Relaxed crystal structures

LiBiSe2 (R-3m), relaxed in HSE06:
{"group": "R-3m", "cell": {"a": 4.105, "c": 19.756}, "sites": [["Li", "3a", 0, 0, 0], ["Bi", "3b", 0, 0, 0.5], ["Se", "6c", 0, 0, 0.2541]]}

Rb4LiBiSe (R3m), relaxed in HSE06:
{"group": "R3m", "cell": {"a": 6.184, "c": 29.348}, "sites": [["Li", "3a", 0, 0, 0], ["Bi", "3a", 0, 0, 0.0893], ["Se", "3a", 0, 0, 0.9198], ["Rb", "3a", 0, 0, 0.3978], ["Rb", "3a", 0, 0, 0.6316], ["Rb", "3a", 0, 0, 0.8007], ["Rb", "3a", 0, 0, 0.2153]]}

Rb3Bi (P63/mmc), relaxed in HSE06:
{"group": "P6_3/mmc", "cell": {"a": 6.483, "c": 11.486}, "sites": [["Bi", "2c", "1/3", "2/3", 0.25], ["Rb", "2b", 0, 0, 0.25], ["Rb", "4f", "1/3", "2/3", 0.5816]]}

Cs4NaBiSe (R3m), relaxed in HSE06:
{"group": "R3m", "cell": {"a": 6.504, "c": 32.197}, "sites": [["Na", "3a", 0, 0, 0], ["Bi", "3a", 0, 0, 0.0922], ["Se", "3a", 0, 0, 0.9142], ["Cs", "3a", 0, 0, 0.3973], ["Cs", "3a", 0, 0, 0.6087], ["Cs", "3a", 0, 0, 0.7975], ["Cs", "3a", 0, 0, 0.2086]]}

Cs4NaBiSe (R3m), relaxed in HSE06:
{"group": "R3m", "cell": {"a": 5.854, "c": 34.289}, "sites": [["Bi", "3a", 0, 0, 0], ["Na", "3a", 0, 0, 0.6656], ["Cs", "3a", 0, 0, 0.3935], ["Cs", "3a", 0, 0, 0.129], ["Se", "3a", 0, 0, 0.5022], ["Cs", "3a", 0, 0, 0.8722], ["Cs", "3a", 0, 0, 0.2725]]}

KBiOSe (P4/nmm), relaxed in HSE06:
{"group": "P4/nmm", "origin": 2, "cell": {"a": 4.132, "c": 11.58}, "sites": [["Bi", "2c", 0.25, 0.25, 0.1852], ["O", "2c", 0.25, 0.25, 0.3606], ["K", "2c", 0.25, 0.25, 0.5921], ["Se", "2c", 0.25, 0.25, 0.8635]]}

CsBiOSe (P4/nmm), relaxed in HSE06:
{"group": "P4/nmm", "origin": 2, "cell": {"a": 5.887, "c": 7.414}, "sites": [["Bi", "2c", 0.25, 0.25, 0.0801], ["O", "2c", 0.25, 0.25, 0.3477], ["Cs", "2b", 0.75, 0.25, 0.5], ["Se", "2a", 0.75, 0.25, 0]]}

CsBiOSe (Cmc21), relaxed in HSE06:
{"group": "Cmc2_1", "cell": {"a": 4.246, "b": 14.532, "c": 8.057}, "sites": [["Bi", "4a", 0, 0.0189, 0.28], ["O", "4a", 0, 0.1465, 0.3614], ["Cs", "4a", 0, 0.2821, 1.0715], ["Se", "4a", 0, 0.5554, -0.0154]]}

RbBiOSe (P4/nmm), relaxed in HSE06:
{"group": "P4/nmm", "origin": 2, "cell": {"a": 5.843, "c": 7.046}, "sites": [["Bi", "2c", 0.25, 0.25, 0.086], ["O", "2c", 0.25, 0.25, 0.3678], ["Rb", "2b", 0.75, 0.25, 0.5], ["Se", "2a", 0.75, 0.25, 0]]}

K3BiOSe3 (R3m), relaxed in r2SCAN:
{"group": "R3m", "cell": {"a": 10.981, "c": 6.929}, "sites": [["Bi", "3a", 0, 0, 0], ["O", "3a", 0, 0, 0.2892], ["Se", "9b", 0.1297, 0.8703, 0.8836], ["K", "9b", 0.1343, 0.8657, 0.3936]]}

AgBiOSe (P4/nmm), relaxed in HSE06:
{"group": "P4/nmm", "origin": 2, "cell": {"a": 3.993, "c": 9.515}, "sites": [["Bi", "2c", 0.25, 0.25, 0.372], ["Ag", "2a", 0.75, 0.25, 0], ["O", "2b", 0.75, 0.25, 0.5], ["Se", "2c", 0.25, 0.25, 0.798]]}
